Relaxed point defects in TeSe (P1)

Each is one defect in a periodic cell, named by the atoms that it adds and removes. Nearby atoms may have rearranged, and its site needn't be the most stable one. Unless it was free, the lattice is the bulk crystal's, which may come from another functional.

One interstitial As atom (AsSe24Te24, charge -3), relaxed in r2SCAN+rVV10:
49
Lattice="10.8462 -3.7906 0.0062 -1.976 -11.4612 0.0257 1.9919 3.6527 -10.9935" pbc="T T T"
Te 10.933 -3.991 -10.918
Te 8.933 0.231 -10.742
Se 8.875 -3.342 -9.283
Se 2.691 -6.938 -9.157
Se 6.751 -6.874 -9.216
Se 4.649 -3.189 -9.203
Se 6.83 0.819 -9.178
Se 11.279 -6.845 -9.08
Se 2.373 0.753 -9.139
Se 9.465 -10.346 -9.035
Te 8.99 -12.339 -7.428
Te 2.496 -8.879 -7.389
Te 2.365 -1.114 -7.387
Te 6.743 -1.055 -7.361
Te 6.752 -8.687 -7.316
Te 0.496 -4.95 -7.285
Te 8.85 -5.028 -7.349
Te 4.616 -4.794 -7.203
Te 10.794 -3.934 -5.503
Te 6.659 -11.492 -5.395
Te 0.074 -7.868 -5.412
Te 8.674 -7.769 -5.389
Te 4.222 -0.031 -5.434
Te 4.3 -7.85 -5.331
Te 2.195 -3.794 -5.265
Te 6.527 -3.805 -5.273
Se 2.344 -7.212 -3.566
Se 0.428 -10.649 -3.544
Se 4.936 -10.56 -3.477
Se 9.258 -10.598 -3.524
Se 7.103 -6.889 -3.461
Se 0.312 -2.892 -3.528
Se 9.142 -2.878 -3.519
Se 4.995 -2.724 -3.319
As 4.08 -4.691 -2.386
Se 2.522 -8.937 -1.85
Se 0.481 -4.587 -1.874
Se 2.538 -0.839 -1.865
Se 5.193 -12.195 -1.752
Se 9.422 -12.232 -1.779
Se 7.308 -8.655 -1.837
Se 9.269 -4.406 -1.716
Se 5.793 -5.394 -0.824
Te 4.47 -8.166 -0.381
Te 2.471 -3.827 -0.357
Te 2.542 -11.5 -0.055
Te 6.998 -11.332 -0.062
Te -1.674 -11.292 0.019
Te 0.403 -7.622 -0.022

One interstitial As atom (AsSe24Te24, charge -1), loosely relaxed in r2SCAN+rVV10:
49
Lattice="10.8462 -3.7906 0.0062 -1.976 -11.4612 0.0257 1.9919 3.6527 -10.9935" pbc="T T T"
Te 4.133 -0.314 -10.955
Te 8.619 -0.273 -10.977
Te 2.198 -3.898 -10.884
Te 6.465 -3.876 -10.868
Te 10.733 -3.946 -10.883
Te 9.032 -7.747 -10.842
Te 0.216 -7.631 -10.739
Se 4.297 -6.922 -10.324
Se 6.774 0.633 -9.183
Se 7.315 -6.862 -9.053
Se 4.676 -3.056 -9.06
Se 2.535 0.63 -9.096
Se 9.176 -10.728 -8.993
Se 11.319 -6.811 -9.017
As 2.327 -6.61 -8.968
Se 9.049 -3.064 -9.018
Te 6.901 -8.73 -7.309
Te 2.538 -8.622 -7.291
Te 4.596 -5.003 -7.278
Te 9.063 -4.999 -7.186
Te 0.282 -4.946 -7.212
Te 2.523 -1.172 -7.18
Te 6.783 -1.114 -7.237
Te 11.133 -1.139 -7.208
Te 8.655 -7.79 -5.254
Te 0.159 -7.658 -5.33
Te 4.408 -7.702 -5.297
Te 6.543 -4.002 -5.338
Te 6.622 -11.532 -5.247
Te 2.099 -3.993 -5.211
Te 10.79 -3.907 -5.237
Te 4.239 -0.055 -5.21
Se 0.535 -10.324 -3.583
Se 9.2 -10.625 -3.425
Se 2.736 -6.799 -3.401
Se 6.971 -6.802 -3.414
Se 0.288 -3.262 -3.417
Se 4.796 -3.177 -3.441
Se 9.086 -3.02 -3.392
Se 4.994 -10.674 -3.309
Se 1.967 -0.68 -2.137
Se 9.372 -12.283 -1.731
Se 7.042 -8.471 -1.695
Se 2.754 -8.441 -1.658
Se 0.402 -4.948 -1.725
Se 4.906 -4.872 -1.738
Se 9.153 -4.669 -1.713
Se 5.374 -12.332 -1.632
Te 2.279 -12.438 -1.056

One interstitial As atom (AsSe24Te24, charge +1), loosely relaxed in r2SCAN+rVV10:
49
Lattice="10.8462 -3.7906 0.0062 -1.976 -11.4612 0.0257 1.9919 3.6527 -10.9935" pbc="T T T"
Te 0.176 -7.804 -10.927
Te 4.501 -7.793 -10.944
Te 8.744 -7.806 -10.95
Te 2.174 -3.998 -10.862
Te 6.561 -4.049 -10.935
Te 4.465 -0.229 -10.862
Te 8.726 -0.12 -10.94
Se 2.599 0.608 -9.189
Se 9.303 -10.709 -9.106
Se 2.773 -6.945 -9.101
Se 7.071 -6.943 -9.09
Se 4.779 -3.187 -9.088
Se 9.088 -3.13 -9.083
Se 7.051 0.797 -9.078
Se 11.251 -6.82 -9.015
Te 11.226 -1.202 -7.356
Te 2.707 -8.886 -7.301
Te 7.062 -8.875 -7.294
Te 2.588 -1.181 -7.274
Te 6.861 -1.15 -7.335
Te 4.771 -5.031 -7.22
Te 9.114 -5.004 -7.246
Te 0.472 -4.881 -7.199
Te 0.216 -7.877 -5.373
Te 4.571 -7.896 -5.384
Te 10.97 -3.822 -5.364
Te 6.718 -11.662 -5.328
Te 8.695 -7.735 -5.291
Te 6.562 -3.907 -5.309
Te 4.419 -0.109 -5.347
Te 2.223 -3.823 -5.205
Se 0.579 -2.584 -3.564
Se 9.221 -10.96 -3.518
Se 5.063 -10.696 -3.476
Se 0.739 -10.609 -3.451
Se 2.892 -6.994 -3.47
Se 6.979 -6.774 -3.452
Se 9.251 -2.908 -3.469
Se 4.925 -2.949 -3.425
Se -0.412 -4.498 -2.476
Se 9.338 -12.515 -1.771
Se 5.076 -12.382 -1.753
Se 2.962 -8.707 -1.769
Se 7.024 -8.479 -1.781
Se 9.287 -4.598 -1.787
Se 2.796 -0.839 -1.782
Se 5.009 -4.643 -1.749
As 1.373 -5.684 -1.436
Te 8.754 -7.565 -0.009

One interstitial As atom (AsSe24Te24, atomic moments summing to 0.6 μB), loosely relaxed in r2SCAN+rVV10:
49
Lattice="10.8462 -3.7906 0.0062 -1.976 -11.4612 0.0257 1.9919 3.6527 -10.9935" pbc="T T T"
Te 8.747 -7.827 -10.953
Te 0.13 -7.851 -10.946
Te 4.461 -7.773 -10.933
Te 2.118 -4.29 -10.886
Te 6.533 -4.035 -10.924
Te 4.54 -0.091 -10.881
Te 8.758 -0.089 -10.942
Se 2.612 0.668 -9.194
Se 9.313 -10.709 -9.109
Se 2.708 -6.965 -9.084
Se 11.344 -7.025 -9.094
Se 7.093 -6.944 -9.087
Se 4.752 -3.233 -9.108
Se 9.085 -3.13 -9.086
Se 7.111 0.847 -9.075
Te 2.692 -8.886 -7.263
Te 7.086 -8.885 -7.285
Te 9.131 -5.007 -7.268
Te 11.218 -1.19 -7.318
Te 2.602 -1.148 -7.327
Te 6.881 -1.102 -7.345
Te 4.769 -5.08 -7.234
Te 0.48 -5.009 -7.162
Te 10.971 -3.8 -5.418
Te 6.706 -11.644 -5.313
Te 0.169 -7.875 -5.286
Te 4.505 -7.86 -5.345
Te 8.71 -7.753 -5.283
Te 6.575 -3.935 -5.338
Te 4.393 -0.112 -5.342
Te 2.238 -3.821 -5.248
Se 0.604 -2.531 -3.663
Se 5.034 -10.667 -3.48
Se 0.743 -10.629 -3.453
Se 4.942 -2.946 -3.456
Se 9.214 -2.944 -3.51
Se 9.235 -10.965 -3.421
Se 2.843 -6.869 -3.416
Se 7.003 -6.781 -3.449
Se -0.342 -4.377 -2.434
Se 5.071 -12.359 -1.764
Se 2.928 -8.635 -1.772
Se 7.047 -8.474 -1.774
Se 9.248 -4.628 -1.835
Se 2.796 -0.872 -1.769
Se 9.299 -12.659 -1.74
Se 5.032 -4.606 -1.741
As 1.392 -5.516 -1.368
Te 8.775 -7.542 -0.008
